Relaxed structures from a DFT study of these cases:
- MoOCl4 adsorbed on a full inhibitor layer of acetylacetone (enol) (bound by Hacac → C5H7O2* + ½ H2; 3.4 per nm²) on bare TiN(100)
- the reaction MoOCl4 → MoOCl3* + Cl* at a full inhibitor layer of acetylacetone (enol) (bound by Hacac → C5H7O2* + ½ H2; 3.4 per nm²) on bare TiN(100)
- the reaction [C5H7O2]* + MoOCl4 → Cl* + [C5H7O2]MoOCl3* at a full inhibitor layer of acetylacetone (enol) (bound by Hacac → C5H7O2* + ½ H2; 3.4 per nm²) on bare TiN(100)
- MoOCl4 adsorbed on a full inhibitor layer of acetylacetone (enol) (bound by Hacac → C5H7O2* + ½ H2; 3.4 per nm²), less one molecule per cell, on bare TiN(100)
- the reaction MoOCl4 → MoOCl3* + Cl* at a full inhibitor layer of acetylacetone (enol) (bound by Hacac → C5H7O2* + ½ H2; 3.4 per nm²), less one molecule per cell, on bare TiN(100)

They can include metastable forms and reference structures, such as a clean host or a free molecule. Learned potentials proposed many of the starting structures, and made any amorphous part.

A slab (C25Cl4H35MoN80O11Ti80), relaxed in r2SCAN+rVV10 with the first 80 atoms held:
236
Lattice="13.3585 0 0 0 13.3585 0 0 0 25" pbc="T T F"
N 0 0 6
N 6.679 0 6
Ti 4.676 0.668 6
Ti 11.355 0.668 6
N 2.672 1.336 6
N 9.351 1.336 6
Ti 0.668 2.004 6
Ti 7.347 2.004 6
N 5.343 2.672 6
N 12.023 2.672 6
Ti 3.34 3.34 6
Ti 10.019 3.34 6
N 1.336 4.008 6
N 8.015 4.008 6
Ti 6.011 4.676 6
Ti 12.691 4.676 6
N 4.008 5.343 6
N 10.687 5.343 6
Ti 2.004 6.011 6
Ti 8.683 6.011 6
N 0 6.679 6
N 6.679 6.679 6
Ti 4.676 7.347 6
Ti 11.355 7.347 6
N 2.672 8.015 6
N 9.351 8.015 6
Ti 0.668 8.683 6
Ti 7.347 8.683 6
N 5.343 9.351 6
N 12.023 9.351 6
Ti 3.34 10.019 6
Ti 10.019 10.019 6
N 1.336 10.687 6
N 8.015 10.687 6
Ti 6.011 11.355 6
Ti 12.691 11.355 6
N 4.008 12.023 6
N 10.687 12.023 6
Ti 2.004 12.691 6
Ti 8.683 12.691 6
Ti 0 0 8.112
Ti 6.679 0 8.112
N 4.676 0.668 8.112
N 11.355 0.668 8.112
Ti 2.672 1.336 8.112
Ti 9.351 1.336 8.112
N 0.668 2.004 8.112
N 7.347 2.004 8.112
Ti 5.343 2.672 8.112
Ti 12.023 2.672 8.112
N 3.34 3.34 8.112
N 10.019 3.34 8.112
Ti 1.336 4.008 8.112
Ti 8.015 4.008 8.112
N 6.011 4.676 8.112
N 12.691 4.676 8.112
Ti 4.008 5.343 8.112
Ti 10.687 5.343 8.112
N 2.004 6.011 8.112
N 8.683 6.011 8.112
Ti 0 6.679 8.112
Ti 6.679 6.679 8.112
N 4.676 7.347 8.112
N 11.355 7.347 8.112
Ti 2.672 8.015 8.112
Ti 9.351 8.015 8.112
N 0.668 8.683 8.112
N 7.347 8.683 8.112
Ti 5.343 9.351 8.112
Ti 12.023 9.351 8.112
N 3.34 10.019 8.112
N 10.019 10.019 8.112
Ti 1.336 10.687 8.112
Ti 8.015 10.687 8.112
N 6.011 11.355 8.112
N 12.691 11.355 8.112
Ti 4.008 12.023 8.112
Ti 10.687 12.023 8.112
N 2.004 12.691 8.112
N 8.683 12.691 8.112
N 6.679 0.006 10.237
Ti 11.307 0.629 10.231
Ti 4.629 0.655 10.212
Ti 0.695 1.998 10.223
Ti 7.386 2.008 10.211
N 5.341 2.671 10.227
N 12.02 2.666 10.244
Ti 3.304 3.33 10.218
Ti 10.003 3.365 10.217
N 8.011 4.009 10.248
Ti 6.035 4.69 10.202
Ti 12.702 4.697 10.23
N 4.004 5.343 10.234
Ti 1.977 6.021 10.222
Ti 8.673 6.006 10.211
Ti 11.369 7.342 10.248
Ti 4.678 7.361 10.23
Ti 0.684 8.672 10.243
Ti 7.381 8.679 10.223
N 5.349 9.352 10.247
Ti 3.325 10.036 10.231
Ti 6.032 11.344 10.231
Ti 12.665 11.339 10.249
Ti 2.016 12.672 10.234
Ti 8.724 12.665 10.221
N 13.349 13.353 10.246
N 2.665 1.325 10.263
N 9.352 1.347 10.257
N 1.326 4.007 10.254
N 10.69 5.346 10.265
N 0 6.682 10.281
N 6.674 6.681 10.254
N 2.679 8.016 10.265
N 9.363 8.022 10.257
N 12.026 9.343 10.26
Ti 10.011 10.044 10.291
N 1.33 10.684 10.275
N 8.025 10.69 10.278
N 4.016 12.016 10.268
N 10.688 12.012 10.254
Ti 6.663 0.019 12.201
Ti 5.33 2.673 12.19
Ti 12.023 2.684 12.209
Ti 4.002 5.348 12.208
N 7.329 8.634 12.214
N 8.667 12.78 12.229
Ti 13.324 13.332 12.226
N 4.699 0.677 12.317
N 11.356 0.66 12.319
N 0.641 1.978 12.312
N 7.324 1.992 12.311
N 3.357 3.346 12.336
N 10.03 3.355 12.315
N 5.971 4.665 12.284
N 12.667 4.662 12.327
N 2.024 5.996 12.304
N 8.651 6.005 12.251
N 4.69 7.339 12.33
N 11.377 7.329 12.267
N 0.679 8.674 12.305
Ti 5.381 9.355 12.252
N 3.376 10.02 12.3
N 10.042 10.019 12.342
N 6.027 11.382 12.295
N 12.669 11.358 12.327
N 1.987 12.689 12.319
Ti 2.668 1.314 12.413
Ti 9.365 1.363 12.409
Ti 1.356 3.974 12.392
Ti 8.001 4.003 12.369
Ti 10.679 5.345 12.429
Ti 6.66 6.657 12.446
Ti 2.689 8.02 12.424
Ti 9.315 7.973 12.395
Ti 12.091 9.351 12.35
Ti 4.011 12.023 12.432
Ti 0.022 6.632 12.487
Ti 1.381 10.693 12.454
Ti 8.053 10.731 12.643
Ti 10.581 12.014 12.899
O 9.156 11.458 14.142
O 1.183 3.943 14.319
O 7.708 4.053 14.286
O 2.811 1.282 14.386
O 9.544 1.389 14.389
O 6.692 6.665 14.404
O 2.702 8.045 14.355
Mo 9.633 9.578 14.443
O 1.474 10.622 14.368
O 4.114 12.029 14.41
O 0.089 6.561 14.496
Cl 10.315 5.8 14.702
Cl 12.004 9.28 14.734
O 11.416 12.426 14.704
H 12.382 2.036 14.83
Cl 7.131 9.849 14.752
H 5.658 2.173 14.921
H 0.684 1.593 15.21
C 0.3 3.712 15.219
C 6.887 3.876 15.237
H 7.318 1.774 15.312
C 3.38 1.356 15.523
C 13.245 2.289 15.464
C 9.878 1.49 15.612
C 6.509 2.462 15.551
H 3.423 3.492 15.6
H 9.603 3.622 15.623
C 13.142 6.103 15.641
C 6.418 6.286 15.587
C 2.55 8.158 15.611
C 1.616 10.486 15.623
C 4.337 12.387 15.605
C 11.056 12.648 15.913
C 13.107 4.729 15.967
C 6.347 4.934 15.966
H 3.766 6.455 16.023
H 0.414 12.201 15.973
C 4.08 0.31 16.122
H 5.472 8.099 16.215
C 2.096 9.323 16.241
H 4.72 10.369 16.183
C 3.242 2.652 16.275
C 9.67 2.795 16.324
H 2.06 6.21 16.311
C 10.423 0.447 16.36
C 2.871 6.936 16.42
H 12.905 2.139 16.489
C 1.235 11.672 16.457
H 2.078 12.365 16.51
H 6.181 2.336 16.582
H 2.22 2.767 16.642
C 6.154 7.344 16.606
C 4.906 11.373 16.554
H 5.989 11.505 16.629
C 12.779 7.046 16.745
H 11.726 7.327 16.655
H 0.004 7.961 16.676
Cl 9.483 8.699 16.654
H 12.117 10.917 16.651
H 7.103 7.851 16.809
H 8.751 2.764 16.916
H 12.55 4.466 16.858
H 5.87 4.706 16.91
H 10.489 2.973 17.024
C 11.381 11.639 16.977
H 4.42 0.48 17.136
H 3.918 2.701 17.126
H 10.464 11.085 17.203
H 2.093 9.319 17.323
H 10.428 0.6 17.433
H 5.768 6.921 17.532
H 3.003 7.157 17.478
H 0.96 11.392 17.473
H 4.477 11.488 17.55
H 12.931 6.572 17.715
H 11.702 12.13 17.896

A slab (C25Cl4H35MoN80O11Ti80, net moment 0.7 μB), relaxed in r2SCAN+rVV10 with the first 80 atoms held:
236
Lattice="13.3585 0 0 0 13.3585 0 0 0 25" pbc="T T F"
N 0 0 6
N 6.679 0 6
Ti 4.676 0.668 6
Ti 11.355 0.668 6
N 2.672 1.336 6
N 9.351 1.336 6
Ti 0.668 2.004 6
Ti 7.347 2.004 6
N 5.343 2.672 6
N 12.023 2.672 6
Ti 3.34 3.34 6
Ti 10.019 3.34 6
N 1.336 4.008 6
N 8.015 4.008 6
Ti 6.011 4.676 6
Ti 12.691 4.676 6
N 4.008 5.343 6
N 10.687 5.343 6
Ti 2.004 6.011 6
Ti 8.683 6.011 6
N 0 6.679 6
N 6.679 6.679 6
Ti 4.676 7.347 6
Ti 11.355 7.347 6
N 2.672 8.015 6
N 9.351 8.015 6
Ti 0.668 8.683 6
Ti 7.347 8.683 6
N 5.343 9.351 6
N 12.023 9.351 6
Ti 3.34 10.019 6
Ti 10.019 10.019 6
N 1.336 10.687 6
N 8.015 10.687 6
Ti 6.011 11.355 6
Ti 12.691 11.355 6
N 4.008 12.023 6
N 10.687 12.023 6
Ti 2.004 12.691 6
Ti 8.683 12.691 6
Ti 0 0 8.112
Ti 6.679 0 8.112
N 4.676 0.668 8.112
N 11.355 0.668 8.112
Ti 2.672 1.336 8.112
Ti 9.351 1.336 8.112
N 0.668 2.004 8.112
N 7.347 2.004 8.112
Ti 5.343 2.672 8.112
Ti 12.023 2.672 8.112
N 3.34 3.34 8.112
N 10.019 3.34 8.112
Ti 1.336 4.008 8.112
Ti 8.015 4.008 8.112
N 6.011 4.676 8.112
N 12.691 4.676 8.112
Ti 4.008 5.343 8.112
Ti 10.687 5.343 8.112
N 2.004 6.011 8.112
N 8.683 6.011 8.112
Ti 0 6.679 8.112
Ti 6.679 6.679 8.112
N 4.676 7.347 8.112
N 11.355 7.347 8.112
Ti 2.672 8.015 8.112
Ti 9.351 8.015 8.112
N 0.668 8.683 8.112
N 7.347 8.683 8.112
Ti 5.343 9.351 8.112
Ti 12.023 9.351 8.112
N 3.34 10.019 8.112
N 10.019 10.019 8.112
Ti 1.336 10.687 8.112
Ti 8.015 10.687 8.112
N 6.011 11.355 8.112
N 12.691 11.355 8.112
Ti 4.008 12.023 8.112
Ti 10.687 12.023 8.112
N 2.004 12.691 8.112
N 8.683 12.691 8.112
N 6.679 0.007 10.237
Ti 11.308 0.629 10.229
Ti 4.629 0.654 10.213
Ti 0.695 1.999 10.223
Ti 7.385 2.009 10.212
N 5.34 2.67 10.227
N 12.019 2.665 10.244
Ti 3.304 3.33 10.219
Ti 10.003 3.365 10.217
N 8.01 4.008 10.247
Ti 6.033 4.69 10.202
Ti 12.701 4.695 10.23
N 4.003 5.343 10.234
Ti 1.977 6.02 10.224
Ti 8.671 6 10.204
Ti 11.371 7.339 10.242
Ti 4.677 7.362 10.231
Ti 0.685 8.673 10.243
Ti 7.377 8.683 10.216
N 5.348 9.353 10.247
Ti 3.326 10.036 10.233
Ti 6.032 11.346 10.232
Ti 12.667 11.339 10.248
Ti 2.016 12.673 10.234
Ti 8.721 12.664 10.219
N 13.35 13.353 10.245
N 2.665 1.326 10.263
N 9.351 1.346 10.257
N 1.326 4.008 10.255
N 10.69 5.345 10.264
N 0 6.681 10.28
N 6.673 6.683 10.253
N 2.678 8.017 10.265
N 9.365 8.022 10.257
N 12.026 9.341 10.257
Ti 10.012 10.047 10.279
N 1.33 10.684 10.275
N 8.026 10.69 10.28
N 4.016 12.016 10.269
N 10.688 12.012 10.258
Ti 6.662 0.018 12.201
Ti 5.33 2.673 12.19
Ti 12.021 2.683 12.21
Ti 4.002 5.35 12.209
N 7.335 8.639 12.219
N 8.668 12.772 12.236
Ti 13.328 13.332 12.226
N 4.699 0.678 12.318
N 11.353 0.655 12.318
N 0.641 1.978 12.313
N 7.323 1.994 12.31
N 3.356 3.348 12.338
N 10.029 3.354 12.318
N 5.971 4.666 12.285
N 12.666 4.66 12.327
N 2.023 5.997 12.305
N 8.652 6.009 12.25
N 4.69 7.341 12.33
N 11.369 7.332 12.268
N 0.675 8.673 12.307
Ti 5.384 9.357 12.252
Ti 12.086 9.351 12.336
N 3.376 10.021 12.303
N 10.044 10.01 12.345
N 6.032 11.383 12.295
N 12.664 11.362 12.326
N 1.987 12.689 12.32
Ti 2.668 1.315 12.414
Ti 9.361 1.363 12.404
Ti 1.355 3.975 12.392
Ti 8.002 4.005 12.367
Ti 10.68 5.345 12.428
Ti 6.661 6.659 12.439
Ti 2.686 8.022 12.424
Ti 9.313 7.959 12.355
Ti 4.009 12.023 12.433
Ti 0.021 6.634 12.481
Ti 1.377 10.692 12.453
Ti 8.061 10.736 12.645
Ti 10.601 12.044 12.881
O 9.205 11.447 14.16
O 1.183 3.951 14.319
O 7.71 4.058 14.286
O 2.808 1.284 14.386
O 9.533 1.384 14.388
O 6.695 6.675 14.401
O 2.697 8.045 14.354
O 1.462 10.623 14.37
O 4.112 12.028 14.413
O 0.078 6.57 14.494
Mo 9.594 9.559 14.484
Cl 10.315 5.79 14.705
Cl 11.968 9.278 14.735
O 11.426 12.433 14.683
H 12.376 2.043 14.83
Cl 7.102 9.875 14.76
H 5.637 2.184 14.914
H 0.68 1.599 15.203
C 0.296 3.719 15.217
C 6.878 3.881 15.227
H 7.3 1.777 15.286
C 3.374 1.357 15.525
C 13.242 2.295 15.461
C 6.497 2.466 15.537
C 9.878 1.486 15.607
H 3.413 3.492 15.602
H 9.633 3.619 15.625
C 13.13 6.108 15.637
C 6.401 6.29 15.578
C 2.534 8.152 15.609
C 1.604 10.482 15.624
C 4.326 12.386 15.61
C 11.065 12.647 15.897
C 13.096 4.733 15.961
C 6.328 4.937 15.952
H 3.744 6.445 16.02
H 0.422 12.211 15.979
C 4.07 0.31 16.125
H 5.437 8.096 16.196
C 2.078 9.315 16.24
H 4.693 10.365 16.192
C 10.436 0.444 16.349
C 3.235 2.653 16.277
C 9.666 2.788 16.323
H 2.037 6.2 16.298
C 2.848 6.925 16.414
H 12.905 2.144 16.487
C 1.233 11.668 16.463
H 2.084 12.35 16.525
H 6.178 2.335 16.569
H 2.213 2.766 16.646
C 6.117 7.344 16.596
H 12.125 10.912 16.63
C 4.876 11.368 16.566
C 12.764 7.048 16.745
H 11.708 7.317 16.661
H 13.339 7.968 16.673
Cl 9.436 8.681 16.687
H 5.957 11.497 16.662
H 12.534 4.468 16.847
H 7.06 7.856 16.815
H 8.724 2.769 16.878
H 5.838 4.705 16.889
C 11.386 11.632 16.954
H 4.404 0.478 17.142
H 3.912 2.702 17.127
H 10.46 2.949 17.052
H 10.468 11.076 17.173
H 2.071 9.307 17.323
H 10.445 0.594 17.422
H 5.719 6.918 17.515
H 2.975 7.141 17.474
H 0.95 11.385 17.476
H 4.43 11.485 17.555
H 12.926 6.575 17.713
H 11.702 12.118 17.878
